Relaxed structures from a DFT study of interstitial O near the interface of amorphous SiO2 on amorphous InGaZnO4

They can include metastable forms and reference structures, such as a clean host or a free molecule. Learned potentials proposed many of the starting structures, and made any amorphous part.

A periodic cell (Ga20In20O151Si35Zn20, charge +1, net moment 1 μB), relaxed in r2SCAN:
246
Lattice="11 0 0 0 11 0 0 0 26.3236" pbc="T T T"
O 6.842 4.601 0.022
Si 9.822 10.124 0.147
O 4.554 10.313 0.095
O 6.671 1.943 0.42
O 10.118 0.638 0.468
Zn 8.892 2.069 0.571
O 4.608 3.796 0.578
O 1.658 7.342 0.577
Ga 6.014 0.272 0.699
O 2.166 2.446 0.736
Zn 0.4 5.801 0.654
O 8.237 9.796 0.744
O 1.962 10.358 0.811
In 5.383 5.846 0.969
O 9.496 6.141 1.014
O 6.531 7.586 1.131
O 10.422 8.984 1.116
In 8.578 7.779 1.734
Ga 1.107 8.674 1.942
Zn 3.002 3.855 1.964
O 9.088 3.18 2.147
In 1.845 0.963 2.2
O 1.056 4.686 2.201
O 6.055 10.806 2.451
O 4.307 5.416 2.711
Zn 4.67 9.374 2.689
Ga 10.703 3.569 2.89
O 2.832 8.477 2.854
O 0.148 7.46 3.142
O 6.027 2.84 3.186
O 0.789 10.244 3.218
O 3.523 10.955 3.311
O 0.501 2.014 3.425
Zn 7.878 2.466 3.43
O 3.176 2.564 3.468
O 8.24 8.588 3.609
Ga 5.558 4.505 3.799
Zn 3.721 6.999 3.804
Zn 7.435 10.313 3.812
O 7.023 5.612 3.904
Zn 0.861 5.847 3.913
In 5.035 1.217 4.017
O 8.587 0.837 4.226
Ga 2.306 9.869 4.204
O 5.202 8.237 4.272
O 10.378 4.498 4.522
In 10.665 0.577 4.709
In 10.022 8.139 4.741
Zn 6.897 7.417 4.806
O 2.457 6.129 4.968
Ga 2.563 2.216 5.172
O 6.201 10.902 5.266
In 8.421 4.944 5.352
O 1.794 0.556 5.458
O 4.794 4.582 5.474
O 7.301 3.159 5.63
O 2.718 8.99 5.734
O 8.605 6.973 5.812
O 10.596 9.793 5.774
O 4.272 1.887 5.947
Zn 5.077 9.314 5.984
O 0.207 6.97 6.132
In 7.9 1.215 6.345
O 10.082 1.85 6.341
O 1.877 3.544 6.317
Ga 3.187 4.971 6.312
Zn 10.863 3.641 6.355
Ga 1.914 7.505 6.508
Ga 5.669 3.503 6.746
O 6.231 7.945 6.961
O 9.419 4.772 7.298
In 2.061 10.472 7.286
O 3.037 6.382 7.47
Ga 10.021 6.612 7.53
O 8.219 10.506 7.471
Zn 10.08 9.796 7.638
O 4.295 10.168 7.596
Ga 4.546 0.988 7.676
O 6.169 1.841 7.68
O 6.562 4.892 7.746
O 4.008 3.887 7.899
Ga 7.539 8.844 7.869
O 1.571 8.603 8.177
O 2.797 1.252 8.314
Zn 10.354 1.631 8.336
O 9.216 8.104 8.315
Ga 2.38 3.043 8.422
Zn 5.658 6.638 8.358
O 0.36 10.996 8.446
O 8.499 2.213 8.574
Ga 7.987 4.03 8.598
O 0.544 3.232 8.741
O 0.351 6.123 8.814
In 2.274 6.949 9.402
Ga 6.866 1.471 9.524
O 4.338 7.664 9.492
O 6.86 9.151 9.58
Ga 10.784 4.63 9.713
O 5.098 0.713 9.776
Zn 4.839 4.135 9.774
In 4.784 9.627 9.763
Zn 0.926 9.628 9.948
O 6.607 3.305 10.027
O 8.939 4.9 9.955
O 3.115 3.076 10.238
O 6.298 6.195 10.4
O 3.526 5.575 10.557
O 2.833 10.106 10.726
O 10.261 10.316 10.726
In 3.076 1.127 10.815
In 8.411 9.449 10.88
O 7.738 0.782 11.069
O 1.383 8.018 11.09
Ga 7.936 5.933 11.164
O 0.602 4.992 11.326
Ga 4.776 6.791 11.28
O 9.871 2.646 11.393
Ga 10.472 0.913 11.641
Zn 2.462 4.295 11.568
O 8.99 7.357 11.635
In 7.855 2.866 11.808
O 1.221 1.465 11.867
O 4.755 8.54 12.041
In 0.169 6.896 12.347
O 5.73 2.647 12.498
O 7.587 4.805 12.586
Zn 10.869 3.805 12.7
In 2.683 8.979 12.702
O 7.525 9.421 12.777
O 3.592 1.109 12.93
O 4.531 5.829 13.073
O 9.894 0.075 13.264
Zn 7.863 0.303 13.258
O 2.161 6.986 13.441
Si 5.052 1.493 13.477
O 2.389 4.292 13.46
Ga 5.738 9.193 13.545
O 5.909 0.146 13.621
O 10.262 5.489 13.622
Zn 8.506 7.911 13.585
O 10.412 8.425 13.63
In 5.944 4.426 13.839
O 1.32 10.266 13.806
In 1.715 1.497 13.929
O 8.209 2.137 13.891
Si 3.068 5.706 13.906
Si 10.745 9.933 14.084
O 10.878 2.591 14.188
O 6.624 7.799 14.48
O 4.029 9.266 14.498
O 5.104 2.614 14.669
Si 9.418 2.527 14.923
Si 9.762 5.442 15.158
O 8.658 6.652 15.364
O 9.068 4.021 15.461
O 3.438 5.706 15.486
O 6.362 5.313 15.564
O 10.226 10.057 15.617
Si 7.016 6.749 15.671
O 2.397 1.875 15.764
O 0.019 5.661 16.126
Si 4.022 9.667 16.094
O 9.558 1.537 16.182
O 5.293 10.65 16.257
O 2.696 10.423 16.619
O 7.806 10.691 16.589
Si 9.393 10.996 16.638
O 4.383 3.724 16.99
Si 3.587 5.121 16.996
O 4.281 8.406 17.048
Si 2.493 0.985 17.089
O 6.703 7.354 17.13
Si 6.42 0.187 17.272
O 6.261 1.798 17.367
O 2.087 4.925 17.598
Si 0.565 5.473 17.626
Si 4.927 2.546 17.939
Si 5.276 7.467 17.908
O 1.17 1.123 18
O 3.746 1.436 18.029
O 4.46 6.078 17.982
O 9.949 10.746 18.124
O 0.536 6.954 18.285
O 10.589 4.487 18.467
O 6.273 10.574 18.759
Si 10.936 0.733 18.95
O 10.03 2.03 19.304
O 5.325 3.14 19.393
O 5.683 8.083 19.356
Si 1.073 7.351 19.742
O 2.54 8.043 19.656
Si 10.328 3.543 19.758
Si 5.761 9.611 19.942
O 0.474 0.014 20.28
O 3.111 4.112 20.38
O 4.238 9.919 20.412
O 0.074 8.402 20.462
O 1.204 6.007 20.625
O 0.66 3.46 20.662
Si 4.681 3.894 20.654
O 9.113 4.117 20.689
O 5.301 5.377 20.891
Si 3.247 8.761 20.936
Si 1.74 4.56 21.082
Si 0.554 9.74 21.258
O 6.664 9.816 21.26
O 3.991 7.604 21.803
O 2.07 9.479 21.784
O 4.901 3.032 22.005
Si 5.008 6.39 22.118
Si 8.788 3.993 22.271
O 7.486 3.077 22.513
O 6.451 7 22.487
O 10.641 10.009 22.538
O 1.927 4.624 22.675
Si 6.614 10.384 22.798
O 5.994 0.877 22.875
O 8.899 8.077 22.92
Si 6.054 2.474 22.989
O 10.111 3.443 23.018
O 8.521 5.442 23.01
O 8.171 10.585 23.229
Si 7.848 6.908 23.257
O 4.374 5.508 23.355
Si 9.386 9.557 23.41
O 5.821 9.399 23.779
Si 2.911 4.991 23.885
O 5.746 2.943 24.518
Si 10.499 3.45 24.594
O 2.299 6.286 24.661
O 0.665 2.372 24.848
O 2.94 3.637 24.796
O 7.562 6.956 24.866
O 9.859 9.578 24.958
O 2.821 0.849 25.09
O 2.724 9.014 25.069
O 10.82 4.933 25.224
O 9.061 3.154 25.334
Si 2.177 2.331 25.433
In 6.006 8.413 25.532
In 8.675 5.278 25.685
Si 2.716 7.484 25.663
Si 2.989 10.419 25.878
Si 5.915 3.267 26.094
O 4.289 7.2 26.067
O 7.228 10.162 26.085

A periodic cell (Ga20In20O151Si35Zn20, charge +2), relaxed in r2SCAN:
246
Lattice="11 0 0 0 11 0 0 0 26.3236" pbc="T T T"
O 7.663 10.037 0.084
O 4.772 10.306 0.07
O 6.729 1.931 0.421
O 1.551 7.49 0.528
O 4.662 3.798 0.57
Zn 0.444 5.79 0.575
Ga 6.305 0.18 0.718
O 2.195 2.527 0.75
Zn 8.69 2.49 0.748
O 2.111 10.437 0.834
In 5.439 5.824 0.927
O 9.531 6.048 0.938
O 9.824 0.939 1.089
O 6.67 7.514 1.125
O 9.976 9.072 1.168
In 8.649 7.55 1.94
Ga 0.988 8.739 1.913
Zn 3.028 3.907 1.983
In 1.914 1.033 2.212
O 1.073 4.766 2.208
O 9.008 3.393 2.376
O 6.11 10.792 2.481
O 4.345 5.431 2.688
Zn 4.667 9.394 2.7
O 2.75 8.472 2.848
Ga 10.73 3.658 2.935
O 10.969 7.505 3.075
O 6.03 2.865 3.191
O 0.764 10.259 3.157
O 3.549 10.948 3.324
O 0.455 2.038 3.35
O 3.152 2.56 3.459
Zn 7.869 2.514 3.629
O 8.19 8.559 3.697
Ga 5.591 4.542 3.798
Zn 3.712 7.009 3.756
O 7.057 5.66 3.944
Zn 0.843 5.955 3.906
Zn 7.442 10.307 3.867
In 5.06 1.224 4.012
Ga 2.29 9.865 4.161
O 8.59 0.833 4.295
O 5.176 8.243 4.269
O 10.431 4.571 4.573
In 10.679 0.625 4.686
In 9.998 8.209 4.8
O 2.455 6.167 4.948
Zn 6.865 7.428 4.912
Ga 2.599 2.237 5.195
O 6.195 10.905 5.284
O 1.788 0.584 5.412
In 8.446 4.968 5.405
O 4.805 4.603 5.464
O 7.343 3.165 5.61
O 2.689 9.034 5.72
O 10.603 9.864 5.799
O 4.301 1.908 5.936
O 8.636 6.988 5.887
Zn 5.061 9.333 5.977
O 0.225 7.037 6.117
O 1.913 3.578 6.311
Ga 3.198 5.007 6.296
In 7.945 1.233 6.401
O 10.148 1.877 6.354
Zn 10.914 3.683 6.383
Ga 1.935 7.541 6.506
Ga 5.662 3.518 6.751
O 6.245 7.95 6.949
O 9.473 4.79 7.323
In 2.042 10.505 7.262
O 3.061 6.42 7.451
Ga 10.029 6.651 7.515
O 8.187 10.516 7.533
O 6.175 1.841 7.639
O 4.284 10.156 7.583
Ga 4.548 0.975 7.681
O 6.619 4.917 7.68
Zn 10.06 9.838 7.664
O 4.045 3.93 7.917
Ga 7.539 8.829 7.915
O 2.784 1.276 8.235
O 1.592 8.649 8.193
O 9.245 8.14 8.324
Zn 10.393 1.68 8.364
Ga 2.432 3.06 8.448
Zn 5.655 6.606 8.351
O 0.348 0.016 8.489
O 8.53 2.226 8.492
Ga 7.988 4.038 8.617
O 0.587 3.269 8.751
O 0.385 6.172 8.782
Ga 6.861 1.453 9.438
In 2.299 6.972 9.4
O 4.369 7.63 9.493
O 6.861 9.065 9.628
O 5.08 0.702 9.709
Ga 10.786 4.692 9.658
Zn 4.881 4.134 9.845
In 4.784 9.605 9.76
O 6.659 3.283 9.953
O 8.953 4.918 9.951
Zn 0.943 9.637 9.962
O 3.169 3.054 10.249
O 6.247 6.052 10.434
O 3.457 5.579 10.584
O 2.846 10.117 10.722
O 10.329 10.323 10.817
O 7.716 0.682 10.905
In 3.144 1.128 10.926
In 8.401 9.541 10.921
O 1.373 8.024 11.085
Ga 7.909 5.859 11.216
O 0.535 4.98 11.327
Ga 4.762 6.733 11.324
O 9.792 2.532 11.394
Zn 2.371 4.269 11.524
O 8.929 7.33 11.662
Ga 10.583 0.898 11.788
In 7.769 2.696 11.822
O 1.277 1.602 11.93
O 4.758 8.504 12.037
O 5.732 2.508 12.367
In 0.153 6.907 12.359
Zn 10.601 3.84 12.614
O 7.609 4.667 12.598
In 2.689 8.952 12.724
O 7.573 9.461 12.853
O 3.606 1.087 13.016
O 4.549 5.714 13.072
O 9.896 0.048 13.346
O 2.177 6.87 13.38
Si 5.096 1.511 13.517
O 2.427 4.163 13.452
Ga 5.731 9.178 13.543
O 10.227 5.501 13.633
Zn 8.503 7.878 13.591
O 5.93 0.119 13.654
Zn 7.902 0.21 13.664
O 10.394 8.399 13.669
O 1.341 10.197 13.725
In 5.945 4.245 13.88
Si 3.093 5.617 13.896
In 1.892 2.005 13.961
O 8.197 2.09 13.985
O 10.835 2.664 14.12
Si 10.81 9.899 14.118
O 6.618 7.722 14.382
O 4.05 9.21 14.497
O 5.068 2.543 14.742
Si 9.443 2.541 14.961
Si 9.744 5.445 15.18
O 8.635 6.647 15.385
O 9.053 4.022 15.495
O 6.348 5.277 15.542
O 3.404 5.632 15.479
Si 6.979 6.717 15.629
O 10.325 10.041 15.666
O 2.113 2.005 15.935
O 0.013 5.657 16.13
Si 4.017 9.675 16.077
O 9.687 1.546 16.199
O 5.345 10.577 16.254
O 7.86 10.753 16.441
O 2.699 10.5 16.485
Si 9.461 0.003 16.637
O 4.384 3.718 17.044
Si 3.566 5.091 17.009
O 6.619 7.399 17.038
Si 2.438 0.988 17.122
O 4.185 8.435 17.079
Si 6.478 0.166 17.226
O 6.279 1.766 17.361
O 2.068 4.901 17.614
Si 0.558 5.481 17.634
Si 4.936 2.503 17.929
Si 5.223 7.484 17.874
O 3.757 1.394 17.986
O 4.425 6.09 17.959
O 1.216 0.946 18.175
O 9.889 10.75 18.16
O 0.564 6.974 18.264
O 10.559 4.532 18.493
O 6.431 10.517 18.707
Si 10.882 0.702 19.028
O 10.034 2.057 19.283
O 5.696 8.066 19.318
O 5.325 3.049 19.407
O 2.585 8.114 19.582
Si 1.155 7.358 19.704
Si 10.3 3.565 19.765
Si 5.837 9.595 19.889
O 4.318 9.965 20.331
O 0.252 0.009 20.429
O 3.064 3.887 20.438
O 1.379 5.999 20.54
O 0.152 8.361 20.482
O 0.595 3.509 20.714
Si 4.652 3.794 20.656
O 9.075 4.097 20.714
O 5.148 5.33 20.823
Si 3.301 8.828 20.856
Si 1.753 4.537 21.093
O 6.707 9.768 21.236
Si 0.581 9.701 21.299
O 4.005 7.654 21.742
O 2.146 9.579 21.703
O 4.955 2.982 22.022
Si 4.952 6.381 22.032
Si 8.802 3.908 22.294
O 6.443 6.899 22.326
O 7.535 2.955 22.544
O 1.909 4.705 22.691
O 8.856 7.939 22.686
O 10.769 9.78 22.679
Si 6.697 10.318 22.775
O 6.045 0.792 22.909
Si 6.088 2.392 22.997
O 10.133 3.38 23.042
O 8.482 5.339 23.073
Si 7.79 6.831 23.151
O 8.277 10.494 23.159
O 4.359 5.56 23.328
Si 9.384 9.339 23.317
O 5.983 9.306 23.793
Si 2.91 5.058 23.892
O 5.762 2.879 24.518
Si 10.568 3.419 24.604
O 2.352 6.343 24.733
O 2.976 3.703 24.8
O 7.518 6.943 24.762
O 0.75 2.355 24.861
O 9.643 9.1 24.905
O 2.84 9.089 25.096
O 3.004 0.929 25.155
O 10.895 4.93 25.161
Si 2.264 2.38 25.449
O 9.14 3.163 25.38
In 8.71 5.329 25.532
In 6.134 8.452 25.604
Si 2.75 7.571 25.71
Si 3.162 10.478 25.912
O 10.025 0.375 26.136
Si 5.945 3.241 26.074
O 4.303 7.278 26.201
O 6.921 4.551 26.313
Si 9.302 9.869 26.265

A periodic cell (Ga20In20O151Si35Zn20, charge +2), relaxed in r2SCAN:
246
Lattice="11 0 0 0 11 0 0 0 26.3236" pbc="T T T"
O 6.842 4.599 0.028
O 4.543 10.3 0.101
Si 9.804 10.128 0.185
O 6.666 1.945 0.432
O 10.116 0.637 0.523
Zn 8.883 2.07 0.578
O 4.604 3.799 0.575
Zn 0.388 5.799 0.637
O 1.647 7.342 0.564
Ga 6.003 0.274 0.687
O 2.171 2.442 0.729
O 8.212 9.812 0.776
O 1.951 10.342 0.804
In 5.367 5.849 0.939
O 9.478 6.141 1.001
O 6.478 7.613 1.149
O 10.398 8.981 1.151
In 8.534 7.771 1.707
Zn 3.006 3.845 1.948
Ga 1.108 8.669 1.919
In 1.833 0.958 2.179
O 9.081 3.175 2.165
O 1.054 4.682 2.191
O 6.049 10.811 2.447
O 4.309 5.422 2.703
Zn 4.678 9.364 2.651
O 2.848 8.472 2.841
Ga 10.703 3.569 2.882
O 0.189 7.458 3.147
O 6.026 2.847 3.183
O 0.791 10.236 3.218
O 3.523 10.95 3.295
O 0.507 2.017 3.421
Zn 7.875 2.482 3.455
O 3.177 2.56 3.463
O 8.233 8.581 3.601
Ga 5.555 4.513 3.786
Zn 3.727 6.994 3.791
Zn 7.441 10.314 3.779
O 7.019 5.623 3.925
Zn 0.885 5.832 3.889
In 5.03 1.218 3.997
O 8.588 0.834 4.239
Ga 2.319 9.856 4.183
O 5.211 8.238 4.28
O 10.385 4.497 4.522
In 10.679 0.568 4.683
In 10.031 8.142 4.708
Zn 6.906 7.423 4.817
O 2.464 6.13 4.972
Ga 2.565 2.21 5.167
O 6.217 10.893 5.246
In 8.425 4.943 5.36
O 1.787 0.548 5.456
O 4.794 4.568 5.465
O 7.326 3.147 5.605
O 2.704 8.99 5.727
O 8.613 6.979 5.798
O 10.531 9.807 5.767
O 4.27 1.867 5.935
Zn 5.091 9.318 5.975
O 0.206 7.001 6.125
In 7.913 1.202 6.336
O 10.118 1.835 6.347
O 1.888 3.541 6.319
Zn 10.882 3.649 6.336
Ga 3.199 4.961 6.319
Ga 1.928 7.487 6.476
Ga 5.682 3.503 6.734
O 6.254 7.944 6.957
O 9.454 4.785 7.292
In 2.066 10.47 7.277
O 3.046 6.39 7.462
Ga 10.033 6.627 7.521
O 6.175 1.825 7.628
Zn 10.049 9.809 7.621
O 4.309 10.147 7.572
O 8.175 10.534 7.558
Ga 4.541 0.975 7.672
O 6.597 4.908 7.692
O 4.031 3.891 7.906
Ga 7.536 8.837 7.916
O 1.58 8.632 8.199
O 2.784 1.24 8.285
Zn 10.37 1.65 8.34
O 9.231 8.116 8.3
Ga 2.406 3.032 8.434
Zn 5.66 6.608 8.353
O 8.53 2.232 8.501
O 0.331 10.989 8.468
Ga 7.989 4.04 8.599
O 0.566 3.232 8.762
O 0.377 6.146 8.794
Ga 6.875 1.442 9.42
In 2.293 6.958 9.396
O 4.365 7.631 9.491
O 6.866 9.061 9.636
O 5.092 0.693 9.712
Ga 10.782 4.662 9.668
Zn 4.87 4.122 9.82
In 4.79 9.601 9.768
O 6.651 3.273 9.945
O 8.947 4.919 9.94
Zn 0.929 9.621 9.942
O 3.156 3.059 10.24
O 6.249 6.063 10.429
O 3.461 5.578 10.581
O 2.838 10.111 10.716
O 10.332 10.33 10.803
O 7.725 0.689 10.911
In 3.136 1.125 10.893
In 8.407 9.54 10.92
O 1.364 8.026 11.077
Ga 7.911 5.872 11.203
O 0.533 4.978 11.333
Ga 4.762 6.737 11.321
O 9.795 2.551 11.395
Zn 2.373 4.271 11.52
O 8.931 7.341 11.657
Ga 10.581 0.911 11.77
In 7.769 2.72 11.8
O 1.276 1.606 11.914
O 4.755 8.513 12.037
O 5.738 2.537 12.374
In 0.151 6.912 12.356
Zn 10.6 3.851 12.627
O 7.614 4.685 12.59
In 2.683 8.968 12.72
O 7.571 9.469 12.85
O 3.607 1.1 12.989
O 4.549 5.727 13.07
O 9.89 0.058 13.322
O 2.425 4.178 13.448
O 2.177 6.886 13.371
Si 5.091 1.523 13.504
Ga 5.724 9.193 13.543
O 5.929 0.135 13.636
Zn 7.899 0.234 13.619
O 10.227 5.514 13.635
Zn 8.499 7.887 13.591
O 10.392 8.412 13.657
O 1.334 10.214 13.728
In 1.892 2.009 13.937
In 5.949 4.263 13.874
Si 3.091 5.632 13.893
O 8.197 2.105 13.975
O 10.837 2.667 14.124
Si 10.8 9.913 14.109
O 6.609 7.736 14.379
O 4.043 9.238 14.5
O 5.058 2.558 14.73
Si 9.439 2.551 14.96
Si 9.741 5.463 15.182
O 8.626 6.663 15.377
O 9.055 4.036 15.491
O 6.345 5.292 15.54
O 3.402 5.657 15.476
Si 6.971 6.734 15.629
O 10.294 10.056 15.649
O 2.186 2.048 15.901
O 0.004 5.695 16.133
Si 4.016 9.711 16.08
O 9.673 1.557 16.198
O 5.338 10.623 16.244
O 2.7 10.539 16.495
O 7.849 10.766 16.484
Si 9.45 0.015 16.643
O 4.386 3.755 17.044
Si 3.561 5.125 17.01
O 6.613 7.419 17.036
Si 2.454 1.038 17.113
O 4.188 8.477 17.089
Si 6.46 0.2 17.241
O 6.277 1.804 17.364
O 2.061 4.94 17.608
Si 0.546 5.507 17.64
Si 4.943 2.549 17.942
Si 5.222 7.518 17.882
O 3.757 1.442 18.001
O 4.419 6.125 17.959
O 1.194 1.048 18.114
O 9.919 10.761 18.153
O 0.534 6.988 18.293
O 10.555 4.528 18.47
O 6.367 10.559 18.72
Si 10.898 0.739 19.009
O 10.008 2.063 19.292
O 5.699 8.095 19.323
O 5.345 3.11 19.41
O 2.557 8.08 19.64
Si 1.099 7.373 19.746
Si 10.306 3.574 19.757
Si 5.806 9.623 19.909
O 0.355 0.041 20.376
O 3.111 4.07 20.365
O 4.281 9.951 20.363
O 0.107 8.407 20.497
O 0.646 3.48 20.646
O 1.256 6.016 20.603
Si 4.683 3.881 20.653
O 9.105 4.151 20.706
O 5.275 5.378 20.873
Si 3.28 8.805 20.906
Si 1.75 4.556 21.062
O 6.695 9.819 21.239
Si 0.568 9.745 21.302
O 4.016 7.642 21.778
O 2.117 9.545 21.753
O 4.902 3.041 22.018
Si 5.001 6.402 22.095
Si 8.788 4.002 22.285
O 7.487 3.087 22.521
O 6.456 6.984 22.471
O 10.713 9.94 22.636
O 1.927 4.614 22.659
Si 6.647 10.39 22.776
O 6.018 0.878 22.862
Si 6.059 2.474 22.988
O 10.112 3.44 23.022
O 8.896 8.069 22.952
O 8.519 5.437 23.067
O 8.208 10.59 23.203
O 4.359 5.532 23.339
Si 7.832 6.909 23.273
Si 9.398 9.544 23.44
O 5.854 9.406 23.762
Si 2.905 4.991 23.866
O 5.747 2.932 24.523
Si 10.499 3.437 24.596
O 2.279 6.277 24.651
O 2.939 3.638 24.786
O 0.665 2.359 24.852
O 7.525 6.96 24.881
O 9.82 9.576 25.004
O 2.824 0.845 25.091
O 2.715 9.011 25.054
O 10.818 4.92 25.229
O 9.061 3.142 25.339
Si 2.181 2.33 25.422
In 5.984 8.425 25.517
Si 2.701 7.479 25.642
In 8.668 5.273 25.657
Si 2.98 10.411 25.868
O 4.274 7.199 26.046
Si 5.915 3.266 26.094
O 7.223 10.163 26.091

A periodic cell (Ga20In20O151Si35Zn20, charge +1, net moment 1 μB), relaxed in r2SCAN:
246
Lattice="11 0 0 0 11 0 0 0 26.3236" pbc="T T T"
Si 8.987 9.625 0.089
O 6.655 1.957 0.371
O 4.545 3.751 0.534
O 1.489 7.491 0.487
Ga 6.177 0.212 0.672
Zn 8.596 2.592 0.655
O 9.664 0.033 0.842
O 2.137 2.498 0.77
In 5.169 5.816 0.831
Zn 0.236 5.883 0.802
O 2.075 10.41 0.815
O 9.306 5.803 1.18
O 6.282 7.562 1.196
O 9.344 8.567 1.178
Zn 2.96 3.87 2.035
Ga 1.301 8.607 2.023
In 2.001 0.968 2.235
O 1.054 4.706 2.229
In 8.127 7.165 2.16
O 9.061 3.162 2.345
O 6.177 10.759 2.431
O 4.336 5.36 2.695
Zn 4.859 9.27 2.73
O 2.995 8.405 2.834
Ga 10.749 3.54 2.925
O 0.222 7.416 3.062
O 6.071 2.824 3.155
O 0.891 10.129 3.155
O 0.46 1.9 3.287
O 3.651 10.89 3.277
O 3.162 2.504 3.468
Zn 7.894 2.394 3.628
Ga 5.666 4.516 3.741
O 7.155 5.67 3.806
O 8.183 8.478 3.789
Zn 3.83 6.941 3.855
Zn 7.485 10.244 3.89
In 5.115 1.183 4.016
Zn 0.898 5.83 4.015
Ga 2.421 9.861 4.202
O 8.642 0.746 4.321
O 5.283 8.156 4.342
O 10.465 4.452 4.558
In 10.737 0.558 4.712
In 10.091 8.135 4.682
O 2.549 6.08 4.967
Zn 6.947 7.401 5.092
Ga 2.661 2.192 5.229
O 6.207 10.844 5.263
O 1.88 0.512 5.39
O 4.919 4.596 5.434
In 8.51 4.892 5.382
O 7.399 3.121 5.564
O 2.807 8.963 5.713
O 10.68 9.763 5.743
O 8.747 6.89 5.846
O 4.374 1.896 5.923
O 0.307 6.953 6.043
Zn 5.108 9.295 6.022
O 1.971 3.549 6.307
Ga 3.304 4.962 6.326
In 8.043 1.211 6.433
O 10.222 1.81 6.354
Zn 10.969 3.61 6.441
Ga 1.998 7.491 6.516
Ga 5.735 3.488 6.739
O 6.322 7.922 7.013
O 9.531 4.734 7.304
In 2.11 10.448 7.286
O 3.156 6.39 7.462
Ga 10.097 6.595 7.458
O 8.287 10.459 7.492
O 6.237 1.806 7.619
O 6.692 4.896 7.638
Zn 10.158 9.745 7.623
O 4.329 10.14 7.611
Ga 4.594 0.962 7.704
O 4.105 3.889 7.895
Ga 7.618 8.816 7.973
O 1.62 8.577 8.128
O 2.815 1.273 8.164
O 9.312 8.069 8.282
Zn 10.438 1.607 8.412
Ga 2.463 3.039 8.443
Zn 5.708 6.593 8.408
O 8.575 2.207 8.48
O 0.408 10.949 8.463
Ga 8.038 4.023 8.618
O 0.614 3.237 8.742
O 0.462 6.113 8.722
Ga 6.887 1.471 9.444
In 2.335 6.972 9.404
O 4.395 7.654 9.518
O 5.088 0.73 9.698
Ga 10.827 4.678 9.654
O 6.915 9.098 9.658
In 4.83 9.623 9.815
O 6.688 3.305 9.926
Zn 4.902 4.113 9.876
O 8.994 4.943 9.924
Zn 0.959 9.682 10.016
O 3.177 3.051 10.236
O 6.291 6.087 10.421
O 3.517 5.566 10.58
O 2.877 10.147 10.746
O 10.34 10.393 10.842
O 7.704 0.711 10.902
In 3.166 1.153 10.993
In 8.412 9.65 10.986
O 1.401 8.031 11.066
Ga 7.952 5.866 11.213
O 0.568 5.005 11.317
Ga 4.798 6.749 11.332
O 9.783 2.57 11.406
Zn 2.391 4.281 11.527
O 8.964 7.337 11.665
Ga 10.588 0.952 11.83
In 7.753 2.682 11.848
O 1.29 1.655 11.955
O 4.787 8.533 12.04
O 5.705 2.542 12.341
In 0.152 6.942 12.338
Zn 10.589 3.881 12.607
O 7.614 4.678 12.587
In 2.704 8.967 12.735
O 7.596 9.492 12.893
O 3.603 1.139 13.068
O 4.574 5.755 13.083
O 9.921 0.097 13.391
O 2.192 6.9 13.37
Si 5.111 1.568 13.535
O 2.461 4.199 13.457
Ga 5.757 9.226 13.549
O 5.929 0.162 13.64
O 10.231 5.542 13.63
Zn 8.514 7.894 13.583
O 10.414 8.429 13.67
O 1.365 10.21 13.743
Zn 7.906 0.231 13.773
In 5.961 4.253 13.902
Si 3.115 5.659 13.893
In 1.901 2.066 13.996
O 8.211 2.135 14.008
O 10.853 2.721 14.132
Si 10.829 9.927 14.126
O 6.598 7.761 14.407
O 4.055 9.248 14.502
O 5.106 2.563 14.781
Si 9.463 2.587 14.968
Si 9.745 5.494 15.174
O 8.63 6.685 15.386
O 9.081 4.066 15.522
O 3.395 5.692 15.485
O 6.35 5.309 15.558
Si 6.973 6.752 15.632
O 10.334 10.058 15.682
O 2.065 2.047 15.977
O 0.015 5.741 16.122
Si 4.018 9.726 16.072
O 9.709 1.582 16.204
O 5.341 10.637 16.246
O 7.86 10.813 16.429
O 2.704 10.545 16.506
Si 9.47 0.04 16.629
O 4.34 3.769 17.047
Si 3.55 5.154 17.012
Si 2.427 1.031 17.146
O 6.63 7.427 17.056
O 4.199 8.493 17.087
Si 6.473 0.223 17.216
O 6.277 1.821 17.377
O 2.049 4.996 17.63
Si 0.533 5.554 17.629
Si 4.924 2.559 17.916
Si 5.229 7.529 17.873
O 3.753 1.444 18.006
O 4.418 6.142 17.967
O 1.221 0.965 18.228
O 9.876 10.787 18.162
O 0.503 7.036 18.291
O 10.528 4.588 18.468
O 6.416 10.556 18.692
Si 10.855 0.749 19.033
O 9.992 2.105 19.259
O 5.685 8.108 19.328
O 5.329 3.139 19.386
O 2.533 8.171 19.596
Si 10.264 3.616 19.733
Si 1.103 7.416 19.726
Si 5.821 9.642 19.878
O 4.301 10.006 20.334
O 3.056 3.985 20.378
O 0.177 0.068 20.457
O 0.11 8.415 20.526
Si 4.64 3.881 20.624
O 1.325 6.052 20.561
O 0.581 3.533 20.652
O 9.059 4.172 20.698
O 5.144 5.41 20.841
Si 3.262 8.89 20.859
Si 1.722 4.572 21.044
O 6.704 9.832 21.216
Si 0.534 9.768 21.326
O 2.111 9.66 21.699
O 3.944 7.708 21.753
O 4.92 3.055 21.987
Si 4.901 6.445 22.054
Si 8.761 4.026 22.281
O 6.372 6.992 22.402
O 7.506 3.051 22.529
O 1.865 4.657 22.646
O 10.741 9.857 22.719
O 8.816 8.053 22.819
Si 6.656 10.386 22.754
O 6.011 0.868 22.855
Si 6.056 2.466 22.957
O 10.115 3.55 23.032
O 8.414 5.452 23.054
Si 7.735 6.934 23.207
O 8.223 10.59 23.178
O 4.277 5.6 23.326
Si 9.356 9.477 23.401
O 5.899 9.373 23.735
Si 2.812 5.095 23.854
O 5.694 2.933 24.478
Si 10.47 3.585 24.614
O 2.175 6.417 24.573
O 2.853 3.78 24.827
O 7.449 7.035 24.828
O 0.609 2.484 24.93
O 2.704 9.136 25.012
O 9.667 9.354 24.994
O 2.826 0.97 25.102
O 8.988 3.312 25.287
O 10.771 5.069 25.253
Si 2.148 2.439 25.469
In 8.604 5.429 25.614
Si 2.596 7.603 25.58
In 5.926 8.501 25.556
Si 3.046 10.517 25.841
Si 5.856 3.266 26.041
O 4.153 7.264 26.009
O 7.408 10.028 26.23
O 9.684 1.02 26.262
O 6.771 4.617 26.304
O 4.659 10.375 26.283
